Relaxed structures: GaNi on amorphous SiO2

The learned potential PET-MAD made the oxide and the electrode by melting and quenching. DFT then relaxed the atoms toward forces of 0.1 eV/Å.

A periodic stack of oxide and electrode (Ga41Ni40O68Si34), relaxed in r2SCAN:
183
Lattice="10.5 0 0 0 10.5 0 0 0 26.0036" pbc="T T T"
Si 2.098 7.392 0.044
O 6.384 7.756 0.123
O 1.62 5.842 0.173
O 3.827 1.819 0.293
Si 4.916 8.507 0.269
O 8.864 8.905 0.252
O 8.149 3.272 0.49
Si 2.636 2.647 0.998
Si 7.771 7.985 0.982
O 6.324 1.455 1.128
O 1.698 8.353 1.295
O 8.577 6.661 1.535
Si 7.666 2.185 1.666
O 1.625 1.696 1.819
O 4.565 8.656 1.834
O 8.773 1.036 2.039
O 3.279 3.721 2.046
O 7.236 8.737 2.301
Si 1.444 8.942 2.809
O 10.364 9.443 2.809
Si 5.732 8.833 2.899
O 7.267 2.859 3.105
Si 8.878 6.288 3.082
Si 9.442 0.22 3.306
Si 1.597 1.304 3.391
O 2.223 10.279 3.369
O 10.075 5.214 3.542
O 5.699 10.276 3.596
Si 3.397 3.705 3.672
O 2.038 7.732 3.74
O 7.502 5.788 3.784
O 5.504 7.612 3.903
O 0.072 1.22 3.957
O 4.884 3.304 4.136
O 2.414 2.481 4.181
O 3.065 5.208 4.223
O 9.509 7.4 4.158
O 8.274 10.332 4.402
Si 6.399 2.882 4.495
Si 2.592 6.653 4.827
Si 6.697 10.438 4.875
Si 10.214 6.122 4.964
O 6.457 1.471 5.327
Si 7.475 5.499 5.399
O 6.989 3.97 5.546
Si 5.438 7.695 5.507
O 1.176 6.293 5.626
O 3.823 7.311 5.739
O 6.135 9.191 5.85
O 9.018 5.635 5.985
O 6.416 6.532 6.101
Ga 0.358 2.515 8.707
Ga 3.7 9.151 8.702
Ga 8.272 9.856 8.796
Ga 5.675 0.217 9.112
Ga 3.1 3.223 9.222
Ga 6.771 4.346 9.183
Ga 9.219 4.786 9.181
Ni 3.404 0.884 9.357
Ni 5.341 2.467 9.703
Ga 1.383 10.14 9.697
Ni 9.844 0.749 9.822
Ga 7.686 1.88 9.754
Ga 2.932 5.707 9.824
Ni 0.986 4.39 9.945
Ga 0.464 6.749 9.886
Ga 8.478 7.335 9.863
Ni 2.362 8.003 10.177
Ni 6.641 8.812 10.219
Ga 4.902 7.23 10.28
Ni 5.038 4.884 10.6
Ni 1.514 1.846 10.717
Ni 9.542 2.975 10.812
Ni 0.058 8.824 11.18
Ni 4.141 9.494 11.163
Ga 8.54 10.041 11.39
Ni 9.513 5.426 11.492
Ni 6.061 0.47 11.559
Ga 3.783 1.435 11.607
Ni 3.097 3.705 11.6
Ga 7.03 5.729 11.728
Ga 5.959 3.009 11.912
Ni 1.794 5.812 12.005
Ni 1.958 10.326 12.137
Ni 7.955 1.737 12.223
Ni 8.212 7.763 12.223
Ga 0.819 3.562 12.271
Ni 10.345 1.191 12.427
Ga 2.532 8.065 12.463
Ga 5.965 8.769 12.532
Ga 4.156 5.419 12.909
Ga 10.461 7.079 12.89
Ga 8.739 3.755 13.004
Ni 7.794 10.098 13.546
Ni 2.174 1.789 13.585
Ga 4.071 0.019 13.732
Ni 4.32 2.965 13.715
Ni 6.485 4.377 13.766
Ni 6.102 6.788 13.757
Ga 10.409 9.788 13.781
Ni 6.2 1.397 13.905
Ni 8.524 5.873 13.99
Ni 2.213 4.272 14.06
Ni 2.064 6.665 14.389
Ga 8.65 1.533 14.546
Ni 0.166 2.847 14.519
Ni 2.142 9.235 14.53
Ga 4.149 7.755 14.603
Ga 8.06 8.031 14.665
Ga 0.179 5.23 14.954
Ni 5.991 9.32 14.998
Ni 10.423 7.786 15.174
Ni 4.485 5.149 15.251
Ni 8.429 3.808 15.467
Ga 6.002 3.107 15.707
Ni 4.54 1.183 15.78
Ga 2.182 0.852 15.9
Ga 3.213 3.175 15.893
Ga 6.662 5.65 15.985
Ni 8.627 9.929 16.013
Ni 0.503 9.868 16.321
Ga 6.759 0.707 16.386
Ni 8.876 6.164 16.423
Ga 10.081 1.537 16.662
Ni 4.867 7.252 16.737
Ga 2.091 8.074 16.681
Ga 4.257 9.552 16.752
Ga 2.887 5.635 16.855
Ni 0.667 6.231 17.139
Ga 7.065 8.127 17.103
Ga 10.087 4.097 17.276
Ga 9.672 8.183 17.43
O 3.166 9.608 19.688
O 3.168 1.965 19.861
O 4.472 4.454 19.877
O 7.685 0.326 19.99
O 4.841 7.202 20.022
O 9.777 9.004 20.136
O 5.642 2.169 20.434
Si 4.356 8.727 20.422
Si 2.786 0.516 20.487
O 5.453 9.943 20.492
O 1.179 0.448 20.636
Si 4.235 2.987 20.575
Si 6.345 0.779 20.81
Si 4.76 5.76 20.839
Si 8.435 9.669 20.846
Si 0.22 9.821 21.248
O 7.38 8.617 21.508
O 6.067 5.306 21.773
O 3.487 5.827 21.861
O 3.794 8.457 21.926
O 3.548 0.506 21.954
O 9.385 10.447 21.963
O 3.704 3.284 22.103
O 6.9 1.012 22.332
O 1.008 8.903 22.309
Si 3.949 9.732 22.906
Si 3.422 4.646 22.982
Si 6.779 8.511 23.037
O 5.532 9.567 23.337
Si 6.137 5.51 23.432
O 6.122 7.121 23.457
Si 7.249 1.505 23.831
O 8.252 2.776 23.84
O 2.003 4.712 23.764
O 8.164 8.646 23.851
Si 1.269 9.16 23.892
O 4.723 4.878 23.971
O 2.778 9.787 24.043
O 7.375 5.027 24.405
O 0.011 9.997 24.496
O 5.829 1.782 24.58
O 1.285 7.785 24.703
O 8.042 0.475 24.801
Si 8.954 9.658 24.827
Si 8.472 3.915 24.985
O 10.019 4.5 24.975
Si 1.158 4.626 25.173
O 3.697 7.604 25.701
O 5.045 10.05 25.798
O 1.707 3.29 25.868
Si 5.251 1.152 25.967

A periodic stack of oxide and electrode (Ga41Ni40O68Si34), relaxed in r2SCAN:
183
Lattice="10.5 0 0 0 10.5 0 0 0 27.0196" pbc="T T T"
O 4.851 0.127 0.361
O 2.516 5.933 0.362
O 3.888 3.685 0.834
O 6.521 8.686 1.113
Si 7.919 7.902 1.259
O 0.769 7.685 1.449
Si 5.497 9.835 1.591
Si 1.705 6.39 1.697
O 9.059 8.962 1.669
O 2.844 1.488 2.121
O 0.82 5.092 2.13
O 4.245 9.029 2.241
Si 3.676 2.903 2.258
O 0.727 10.259 2.271
O 7.774 6.737 2.412
Si 0.011 8.808 2.356
O 6.272 0.426 2.501
Si 1.484 1.037 2.924
O 2.712 6.9 2.875
O 0.607 2.433 2.981
O 5.07 2.642 3.006
O 2.794 3.845 3.237
Si 1.174 3.951 3.241
O 5.25 6.717 3.162
Si 4.013 7.773 3.232
Si 6.747 7.087 3.614
Si 5.913 1.446 3.707
O 10.324 8.243 3.877
O 6.91 8.724 3.913
O 1.86 0.507 4.411
O 7.174 2.149 4.435
O 0.694 4.543 4.634
O 3.955 8.466 4.695
O 5.017 0.566 4.75
O 7.013 6.766 5.213
O 8.641 4.324 5.304
Si 10.156 8.134 5.495
Si 7.157 8.408 5.516
Si 4.554 9.732 5.539
Si 8.013 2.824 5.669
Si 10.108 4.885 5.767
O 9.35 1.9 5.916
Si 1.734 0.02 5.953
O 10.202 6.54 5.961
O 8.678 8.707 5.979
O 0.782 9.172 6.093
O 5.918 9.139 6.301
O 3.265 10.151 6.456
O 1.214 1.315 6.786
O 7.155 2.894 7.016
O 0.07 3.92 7.037
Si 10.388 2.247 7.153
Ga 3.08 7.339 7.878
Ga 7.701 2.618 8.781
Ni 9.726 1.191 9.005
Ga 5.239 5.352 9.04
Ga 7.923 10.219 8.975
Ni 1.884 8.511 9.502
Ga 8.419 7.689 9.554
Ga 6.01 8.779 9.768
Ni 4.204 7.27 9.905
Ni 10.09 9.33 9.935
Ga 1.501 0.349 10.028
Ga 2.519 5.448 10.012
Ga 0.13 2.848 10.247
Ni 6.674 4.108 10.271
Ga 0.252 7.012 10.335
Ga 8.744 5.05 10.525
Ni 6.618 6.625 10.594
Ga 4.995 2.719 10.934
Ga 3.572 9.26 11.013
Ni 0.557 4.839 11.256
Ga 9.31 0.567 11.356
Ga 2.531 3.265 11.416
Ni 4.476 5.056 11.443
Ga 5.853 0.235 11.524
Ni 2.36 7.244 11.505
Ni 7.783 9.249 11.494
Ni 3.497 1.01 11.595
Ni 1.154 1.35 12.22
Ga 0.768 9.112 12.218
Ga 7.378 3.049 12.293
Ga 8.429 7.155 12.34
Ni 9.639 2.62 12.514
Ni 6.743 5.317 12.594
Ga 4.954 7.093 12.611
Ni 0.276 6.839 12.889
Ni 9.203 4.892 12.992
Ni 7.725 0.788 13.073
Ga 2.409 5.55 13.11
Ni 5.325 1.78 13.317
Ni 1.115 3.581 13.41
Ni 2.81 8.098 13.6
Ga 5.002 4.17 13.739
Ga 6.851 9.243 13.697
Ga 4.077 10.136 13.733
Ga 3.013 2.056 13.919
Ga 9.957 0.769 13.998
Ni 9.248 8.879 13.959
Ni 1.749 10.379 14.057
Ni 7.014 7.019 14.289
Ga 7.16 2.23 14.839
Ga 9.763 3.566 14.945
Ni 7.519 4.577 14.907
Ga 9.22 6.378 14.894
Ni 4.92 8.199 14.852
Ga 0.875 7.9 14.962
Ni 2.923 4.195 15.06
Ni 0.883 5.445 15.054
Ni 5.829 0.214 15.252
Ni 1.137 1.972 15.345
Ni 5.459 5.783 15.468
Ni 4.832 2.729 15.743
Ga 3.306 6.675 15.68
Ni 8.293 0.169 15.77
Ni 2.788 9.119 15.867
Ni 0.181 9.983 15.859
Ga 6.588 8.765 16.357
Ni 7.547 6.574 16.61
Ga 4.042 0.511 16.652
Ga 9.015 8.525 16.684
Ni 8.343 2.811 16.826
Ni 0.366 3.65 17.029
Ga 10.055 1.345 17.14
Ga 2.682 2.751 17.07
Ga 6.371 4.239 17.073
Ni 4.044 4.728 17.093
Ni 10.371 6.678 17.089
Ni 1.827 0.49 17.205
Ga 6.56 1.398 17.207
Ga 1.839 5.464 17.378
Ga 8.93 4.921 17.573
Ga 1.228 8.611 17.613
O 1.285 3.043 19.93
O 3.58 2.03 20.801
O 6.039 0.8 20.981
Si 1.981 1.996 21.032
O 7.163 5.553 20.952
O 1.474 0.453 21.102
O 9.649 4.156 21.082
O 1.2 8.194 21.148
Si 0.759 4.018 21.175
Si 5.019 2.006 21.51
O 5.716 3.443 21.511
O 1.346 5.519 21.457
Si 8.632 5.287 21.664
O 9.511 6.642 21.742
Si 0.618 6.89 21.95
Si 1.354 9.601 21.997
Si 6.406 4.73 22.192
O 1.435 2.967 22.259
Si 6.005 0.138 22.494
O 5.295 9.189 22.618
O 2.674 9.459 22.931
O 10.474 9.616 22.886
O 4.94 1.323 23.005
O 7.869 4.59 22.97
O 5.308 5.376 23.162
O 7.391 0.209 23.319
O 0.771 7.265 23.552
Si 4.032 8.944 23.641
O 3.954 7.385 24.058
Si 10.33 8.504 24.098
O 8.884 7.812 24.334
O 1.105 1.424 24.455
Si 4.988 6.217 24.516
Si 7.519 0.323 24.95
O 6.389 6.9 24.989
O 4.356 9.781 24.972
O 9.001 0.883 25.333
Si 7.67 7.79 25.417
O 0.257 9.426 25.385
Si 0.102 0.568 25.476
O 6.234 1.177 25.468
O 4.307 5.239 25.631
O 7.284 9.352 25.576
O 3.528 1.615 25.723
Si 1.977 2.061 25.73
Si 4.751 0.574 25.856
O 2.09 3.676 25.953
Si 3.213 4.63 26.695
O 0.911 1.26 26.759
O 8.217 7.231 26.836

A periodic stack of oxide and electrode (Ga41Ni40O68Si34), relaxed in r2SCAN:
183
Lattice="10.5 0 0 0 10.5 0 0 0 27.3453" pbc="T T T"
Si 2.887 5.671 0.093
Si 1.504 9.883 0.337
O 0.526 2.42 0.511
Si 0.241 6.992 0.56
O 1.374 5.829 0.686
O 0.93 8.437 0.721
O 6.426 8.8 0.998
O 3.792 4.832 1.173
Si 3.91 3.198 1.285
O 9.539 6.951 1.63
O 1.554 0.312 1.663
Si 1.2 1.885 1.906
O 5.215 2.61 2.044
O 2.59 2.696 2.09
O 7.074 0.645 2.332
Si 6.758 9.522 2.39
O 8.04 8.697 3.042
Si 6.255 1.881 3.055
Si 9.17 7.496 3.099
O 5.279 9.445 3.098
O 0.182 2.062 3.162
O 7.109 3.068 3.757
O 0.121 7.844 3.81
O 8.629 6.205 3.909
Si 4.562 10.351 4.239
O 3.064 0.556 4.256
O 5.529 1.152 4.326
Si 10.356 2.544 4.697
O 10.383 4.183 4.654
O 4.475 5.087 5.072
Si 9.35 5.372 5.103
O 2.132 6.207 5.102
Si 0.893 7.296 5.148
Si 7.519 3.223 5.339
O 8.863 2.216 5.351
O 4.428 9.269 5.425
O 1.052 1.847 5.578
Si 2.57 1.259 5.678
O 8.114 4.649 5.839
O 1.58 8.62 5.767
O 10.222 6.468 5.949
O 3.558 2.525 5.975
Si 3.464 6.016 6.038
Si 4.562 3.786 6.12
O 6.091 3.2 6.194
Si 3.085 8.979 6.303
O 2.755 0.046 6.798
O 3.602 7.46 6.808
O 3.734 4.824 7.231
Ga 9.677 7.762 8.613
Ga 0.576 0.845 9.349
Ga 3.339 5.167 9.428
Ni 7.481 8.167 9.44
Ni 9.315 9.871 9.447
Ga 9.393 3.841 9.653
Ga 5.156 8.244 9.9
Ni 8.737 1.686 10.026
Ga 0.984 6.251 9.953
Ga 6.95 10.421 9.964
Ga 2.92 1.818 10.135
Ga 6.527 2.464 10.293
Ni 2.963 7.477 10.419
Ga 0.647 8.783 10.537
Ga 8.721 6.452 10.616
Ni 4.46 3.58 10.814
Ga 6.633 4.922 10.819
Ga 3.221 9.811 10.757
Ni 4.953 0.889 11.149
Ni 0.529 2.325 11.155
Ni 10.45 4.826 11.472
Ni 6.581 7.218 11.505
Ga 2.134 4.048 11.602
Ga 4.448 5.92 11.592
Ni 8.397 8.955 11.589
Ga 9.588 0.385 11.737
Ga 8.95 2.982 12.231
Ni 7.336 1.065 12.314
Ni 10.301 7.188 12.347
Ni 2.946 2.128 12.525
Ni 2.184 6.222 12.491
Ni 4.221 8.041 12.52
Ni 1.871 8.717 12.517
Ga 6.053 9.565 12.528
Ni 6.633 3.429 12.728
Ni 8.387 5.297 12.703
Ga 1.344 0.564 12.84
Ni 3.632 10.378 13.182
Ni 4.032 4.175 13.255
Ga 5.051 1.771 13.419
Ni 6.134 5.835 13.418
Ni 0.756 2.989 13.521
Ga 8.04 7.635 13.455
Ni 10.101 9.331 13.473
Ga 10.47 5.238 13.922
Ga 4.038 6.327 14.331
Ni 7.857 9.906 14.274
Ga 9.794 1.094 14.417
Ga 1.496 7.38 14.439
Ni 5.84 8.058 14.421
Ni 8.92 3.438 14.596
Ga 5.794 4.035 14.844
Ni 2.132 4.955 14.814
Ga 7.203 1.765 14.906
Ni 1.499 9.806 14.876
Ga 2.775 2.666 15.047
Ni 9.758 7.372 15.032
Ga 3.674 8.893 14.959
Ga 7.983 5.621 15.116
Ni 5.572 10.485 15.068
Ni 0.58 3.326 15.878
Ni 3.243 0.568 15.96
Ni 9.83 9.65 16.037
Ni 7.612 7.902 16.093
Ni 4.951 2.34 16.222
Ni 5.805 5.999 16.216
Ga 0.929 1.005 16.533
Ni 3.253 6.819 16.518
Ni 9.053 1.782 16.599
Ni 7.26 3.791 16.65
Ga 3.964 4.52 16.714
Ni 1.146 8.049 16.68
Ga 7.637 10.169 16.72
Ga 1.087 5.659 16.854
Ga 5.396 8.17 16.931
Ga 9.462 4.071 17.289
Ga 4.987 0.279 17.505
Ga 9.544 7.655 17.481
Ga 2.993 9.092 17.576
Ga 7.629 5.965 17.752
Ga 6.942 1.857 17.85
O 7.95 1.747 20.086
O 10.365 2.923 20.408
O 10.479 0.235 20.557
Si 9.53 1.557 20.704
O 0.51 8.008 20.846
O 1.106 5.265 21.127
O 6.334 0.318 21.595
Si 7.304 1.622 21.639
Si 0.289 3.923 21.611
Si 0.248 9.458 21.573
Si 1.093 6.778 21.766
O 8.854 1.554 22.205
O 2.566 7.252 22.284
O 9.483 4.48 22.432
O 9.346 9.354 22.37
O 1.575 9.652 22.545
O 6.515 2.692 22.595
O 4.285 9.262 22.594
O 1.083 2.976 22.689
Si 5.642 10.083 22.89
Si 2.823 8.681 23.036
O 0.117 6.722 23.071
O 6.866 9.146 23.438
Si 9.88 5.424 23.701
Si 8.46 9.45 23.701
O 5.249 0.805 23.903
Si 5.871 2.312 24.061
Si 0.996 3.111 24.313
O 8.568 0.383 24.427
O 4.815 3.406 24.594
O 0.504 4.638 24.579
O 8.596 5.848 24.58
O 9.091 8.418 24.739
O 2.833 8.453 24.654
O 2.413 2.645 24.906
O 10.461 2.213 25.152
O 6.951 2.221 25.259
Si 8.733 7.117 25.588
Si 7.816 0.949 25.737
Si 3.606 3.389 25.674
O 5.115 8.605 25.935
O 3.049 4.858 26.042
Si 3.535 8.464 26.123
O 7.001 10.209 26.325
O 7.388 7.449 26.398
O 10.027 6.805 26.484
O 0.538 0.102 26.606
Si 10.372 1.578 26.63
Si 6.491 8.756 26.745
O 8.794 1.446 26.913
O 2.957 9.701 26.996
O 3.968 2.652 27.084
O 3.355 7.154 27.051

A periodic stack of oxide and electrode (Ga41Ni40O68Si34), relaxed in r2SCAN:
183
Lattice="10.5 0 0 0 10.5 0 0 0 26.2181" pbc="T T T"
Si 8.171 3.68 0.233
O 6.896 4.675 0.186
Si 5.361 5.105 0.495
O 0.939 2.505 0.708
O 9.537 4.42 0.686
O 3.493 1.736 0.757
O 9.445 9.225 1.081
O 7.95 2.484 1.312
O 1.538 5.025 1.281
O 5.224 6.501 1.317
Si 4.214 7.765 1.328
Si 0.39 3.88 1.383
O 4.735 3.97 1.454
Si 4.343 2.482 1.903
O 2.772 7.302 1.902
O 0.106 7.08 2.034
O 5.681 1.607 2.129
Si 1.533 6.337 2.242
O 4.823 8.939 2.253
Si 9.935 8.487 2.437
Si 7.168 1.996 2.646
O 0.094 3.693 2.977
O 3.376 2.625 3.189
O 0.585 9.222 3.31
O 8.013 0.818 3.422
O 8.604 8.4 3.353
O 7.848 5.888 3.746
O 6.956 3.16 3.773
O 1.539 5.775 3.777
Si 5.086 9.122 3.822
O 1.248 1.108 3.886
Si 7.67 7.451 4.241
O 5.511 0.124 4.267
Si 0.69 4.478 4.279
O 6.175 8.027 4.301
Si 2.396 2.151 4.369
O 3.678 8.995 4.617
Si 0.735 10.226 4.565
Si 8.441 0.648 5.011
O 1.684 3.447 5.041
O 9.959 4.935 5.234
Si 8.447 5.503 5.246
O 9.794 10.366 5.242
O 3.269 1.28 5.407
Si 7.171 3.017 5.384
O 8.543 2.163 5.59
O 8.278 7.067 5.746
Si 3.294 10.165 5.702
Si 5.819 0.505 5.842
O 1.707 9.811 5.823
O 5.95 2.128 6.013
O 7.433 4.481 6.001
O 7.327 10.397 5.954
O 4.635 10.235 6.689
Ga 10.47 5.085 8.599
Ga 2.35 6.654 8.822
Ga 8.325 7.604 9.085
Ga 7.612 0.76 9.197
Ga 0.096 1.004 9.17
Ga 1.349 9.291 9.196
Ni 0.116 7.354 9.335
Ga 8.501 3.347 9.394
Ga 2.453 4.17 9.551
Ga 6.441 4.79 9.702
Ga 5.248 0.197 9.774
Ni 9.412 9.642 9.843
Ni 0.391 3.15 9.928
Ga 4.591 8.017 9.861
Ga 2.489 1.612 10.064
Ni 4.235 5.607 10.112
Ni 8.718 5.621 10.214
Ni 3.15 9.779 10.578
Ni 6.505 6.905 10.773
Ga 7.293 9.157 10.786
Ni 9.105 1.567 10.921
Ga 0.526 5.822 11.045
Ni 2.582 7.353 11.089
Ga 4.168 3.449 11.333
Ga 6.777 2.377 11.441
Ni 9.299 7.688 11.488
Ni 0.857 8.851 11.518
Ni 4.26 1.191 11.616
Ni 8.878 3.783 11.921
Ni 5.253 9.325 11.94
Ni 6.02 4.664 12.124
Ni 2.472 5.01 12.155
Ga 4.516 6.646 12.305
Ga 9.472 10.09 12.321
Ga 0.664 3.203 12.361
Ga 1.974 0.329 12.472
Ga 7.955 6.002 12.548
Ni 7.418 8.372 13.03
Ni 3.152 8.826 13.138
Ga 6.739 0.224 13.233
Ni 10.311 5.534 13.23
Ni 8.492 1.722 13.254
Ga 1.561 7.104 13.255
Ni 2.721 2.509 13.372
Ni 5.396 2.455 13.432
Ga 4.278 0.419 13.847
Ni 0.228 1.222 13.846
Ga 7.327 3.749 14.014
Ga 4.189 4.484 14.022
Ni 0.687 9.348 13.977
Ga 9.421 7.773 14.125
Ga 5.386 8.274 14.125
Ni 6.119 6.01 14.258
Ni 9.789 3.495 14.359
Ni 1.717 4.593 14.464
Ni 3.523 6.76 14.639
Ni 8.641 10.073 14.676
Ni 8.603 5.649 14.892
Ni 2.349 0.521 15.13
Ni 6.811 1.585 15.318
Ni 0.641 6.649 15.389
Ga 1.23 2.508 15.634
Ni 7.424 7.774 15.646
Ni 3.525 2.956 15.736
Ga 9.055 1.698 15.808
Ga 1.968 8.635 15.774
Ni 4.131 9.337 15.751
Ga 6.57 9.875 16.091
Ga 0.277 0.004 16.212
Ni 8.072 3.718 16.308
Ni 4.539 5.236 16.317
Ga 4.537 1.004 16.414
Ga 10.305 4.571 16.41
Ga 5.755 3.28 16.533
Ga 6.854 5.676 16.668
Ga 5.158 7.487 16.711
Ga 9.295 8.664 16.788
Ga 2.374 4.668 16.909
Ni 2.868 6.934 16.984
Ni 9.068 6.391 17.126
Ga 0.743 6.879 17.832
O 5.594 3.541 19.232
O 3.273 1.869 20.229
O 8.146 2.874 20.235
O 0.483 2.881 20.304
Si 4.368 3.134 20.302
Si 6.723 3.655 20.481
O 3.072 4.174 20.462
O 9.658 0.685 20.711
Si 2.057 2.888 20.793
O 0.574 8.779 20.807
Si 9.54 2.301 20.898
O 7.065 5.18 20.942
O 9.26 6.628 21.096
O 5.543 3.039 21.491
Si 10.381 10.065 21.614
Si 10.23 7.727 21.767
Si 8.015 6.009 21.961
O 1.938 2.675 22.393
O 9.395 9.018 22.428
O 9.353 2.576 22.481
O 0.861 0.269 22.695
O 7.375 7.285 22.726
O 0.583 6.959 22.908
O 8.539 5.002 23.105
O 2.845 4.915 23.182
Si 1.876 3.703 23.62
Si 9.298 3.691 23.652
O 3.974 7.184 23.69
O 5.718 9.16 23.816
O 0.337 4.074 23.975
Si 7.037 8.164 24.042
O 1.776 8.861 24.238
Si 1.114 10.33 24.241
Si 3.366 5.854 24.372
Si 1.035 7.428 24.403
Si 4.853 8.084 24.696
O 8.494 3.136 24.943
O 8.077 8.961 24.943
O 2.555 3.229 24.996
O 2.062 0.785 25.082
O 2.005 6.364 25.116
O 6.203 7.195 25.07
O 10.224 10.309 25.056
O 4.424 5.195 25.389
O 10.252 7.646 25.351
Si 9.482 9.032 25.697
Si 2.234 2.056 26.043
O 4.063 8.419 26.061

A periodic stack of oxide and electrode (Ga41Ni40O68Si34), relaxed in r2SCAN:
183
Lattice="10.5 0 0 0 10.5 0 0 0 26.6862" pbc="T T T"
Si 0.538 0.329 0.071
O 5.478 4.363 0.278
Si 0.519 6.015 0.506
O 1.168 1.74 0.673
Si 0.21 3.067 0.854
O 4.428 8.016 0.999
O 7.232 9.549 1.003
O 0.711 4.557 1.205
O 0.708 9.677 1.194
O 0.102 7.128 1.615
Si 5.382 5.061 1.722
O 6.623 6.173 1.879
O 9.615 2.765 2.027
O 3.905 5.689 1.962
Si 3.789 7.295 2.296
Si 0.818 8.445 2.253
Si 7.256 9.975 2.536
O 5.977 0.511 2.61
O 2.328 7.943 2.555
O 8.724 0.108 2.859
O 5.958 4.233 3.042
O 8.618 4.892 3.275
Si 7.101 5.429 3.281
Si 9.384 3.49 3.462
O 4.657 7.487 3.621
O 6.993 8.796 3.615
O 0.118 8.999 3.629
Si 5.226 0.715 4.004
Si 9.878 10.408 4
O 0.563 1.061 4.15
O 4.018 1.778 4.21
O 0.337 3.67 4.193
O 8.509 2.567 4.475
O 6.856 6.388 4.544
Si 6.004 7.797 4.469
O 4.66 9.851 4.659
O 6.391 1.226 5.012
Si 0.767 2.399 5.112
O 9.055 0.107 5.416
Si 8.794 1.68 5.823
Si 3.552 1.804 5.785
O 2.207 2.666 5.777
O 5.633 8.163 6.006
Si 4.591 9.493 6.327
O 10.223 2.246 6.362
O 3.381 0.35 6.472
Si 6.179 1.449 6.592
O 4.85 2.449 6.674
O 7.675 1.914 7.001
O 5.845 10.443 7.163
Ga 1.53 5.231 8.248
Ga 3.482 8.471 8.273
Ni 4.533 3.114 8.716
Ga 6.374 4.624 8.898
Ga 6.344 9.64 9.037
Ga 2.975 1.247 9.122
Ga 10.047 7.182 9.296
Ga 10.309 3.21 9.452
Ni 2.061 7.116 9.512
Ga 3.938 5.233 9.618
Ni 2.142 3.483 9.705
Ga 9.646 10.14 9.668
Ni 8.545 4.952 9.776
Ni 8.147 8.396 9.897
Ga 5.534 1.421 9.978
Ga 7.763 2.728 10.11
Ga 1.781 9.491 10.142
Ni 0.864 1.187 10.188
Ni 4.183 9.931 10.233
Ni 0.466 5.311 10.5
Ga 6.746 6.489 10.613
Ga 3.965 7.612 10.899
Ni 7.495 0.374 10.975
Ni 5.595 3.553 11.09
Ni 6.067 8.706 11.128
Ga 3.413 2.513 11.494
Ni 9.009 6.617 11.639
Ga 9.517 1.519 11.672
Ga 0.812 7.487 11.671
Ga 2.445 4.949 11.817
Ni 1.032 2.928 11.943
Ga 9.452 4.311 11.988
Ni 0.326 9.937 12.045
Ni 2.609 0.392 12.077
Ni 4.824 5.679 12.052
Ni 5.127 1.011 12.247
Ga 8.733 8.911 12.186
Ni 7.349 2.46 12.51
Ga 7.046 4.967 12.842
Ni 4.274 9.079 12.807
Ni 2.762 6.944 12.981
Ni 6.866 7.377 12.978
Ga 6.556 9.855 13.162
Ga 5.107 3.238 13.47
Ni 8.659 0.466 13.613
Ga 2.058 9.131 13.713
Ga 0.667 1.086 13.791
Ni 9.401 2.842 13.795
Ni 2.676 2.385 13.921
Ga 0.945 4.1 13.983
Ni 9.134 5.461 14.155
Ga 4.796 6.842 14.166
Ga 4.098 0.437 14.328
Ni 3.36 4.795 14.306
Ga 0.593 6.823 14.276
Ni 10.284 9.332 14.434
Ni 6.477 1.314 14.457
Ga 8.532 7.787 14.63
Ni 7.268 3.653 14.863
Ni 6.95 6.106 15.161
Ni 5.895 8.71 15.17
Ni 2.64 7.068 15.421
Ni 4.496 2.479 15.618
Ni 2.141 0.472 15.711
Ni 0.424 2.473 15.739
Ni 8.593 1.783 15.766
Ga 5.345 4.628 16.043
Ga 7.565 10.218 15.992
Ga 9.242 4.097 16.12
Ni 0.994 5.101 16.072
Ga 2.48 3.167 16.348
Ga 3.703 8.991 16.337
Ni 5.21 0.249 16.396
Ga 1.138 8.675 16.37
Ga 10.321 0.383 16.524
Ni 4.941 6.897 16.55
Ga 6.544 2.241 16.732
Ni 9.239 8.751 16.735
Ga 9.945 6.577 16.984
Ga 3.08 5.579 17.15
Ga 7.109 7.715 17.06
O 8.63 4.223 19.712
O 0.567 2.802 20.118
O 0.521 5.543 20.069
Si 10.176 4.149 20.341
O 1.745 0.376 21.084
O 1.767 8.013 21.116
Si 8.039 4.541 21.257
Si 1.201 6.445 21.3
Si 0.846 1.747 21.356
O 7.924 6.152 21.412
O 8.879 8.59 21.438
O 9.855 1.012 21.551
O 6.708 3.814 21.817
O 2.346 5.395 21.81
O 9.511 4.088 21.881
Si 1.65 9.46 21.946
Si 9.341 10.035 22.109
Si 8.928 7.143 22.225
O 10.466 6.641 22.303
O 1.633 2.781 22.442
O 4.15 3.57 22.662
Si 2.603 4.102 22.796
O 0.234 9.518 22.782
O 7.951 10.349 22.847
Si 5.717 3.291 23.026
O 2.708 9.63 23.158
O 6.057 1.705 23.277
O 8.481 7.018 23.77
Si 7.335 0.903 23.883
O 8.542 1.95 24.212
O 2.379 4.852 24.259
O 6.051 4.054 24.401
O 1.823 7.614 24.447
Si 2.269 9.191 24.667
Si 2.548 6.271 25.065
O 7.062 0.08 25.253
O 4.114 6.651 25.295
Si 8.626 6.739 25.358
O 1.221 10.219 25.399
O 3.59 9.228 25.584
O 6.049 8.278 25.66
Si 8.862 2.178 25.778
O 7.526 5.629 25.806
Si 6.679 4.252 25.875
O 10.01 6.12 25.931
O 8.552 8.26 25.941
O 10.041 3.235 26.062
Si 4.54 8.018 26.081
Si 7.263 9.22 26.135
O 7.518 2.921 26.342
O 9.474 0.768 26.414
O 1.989 6.24 26.578
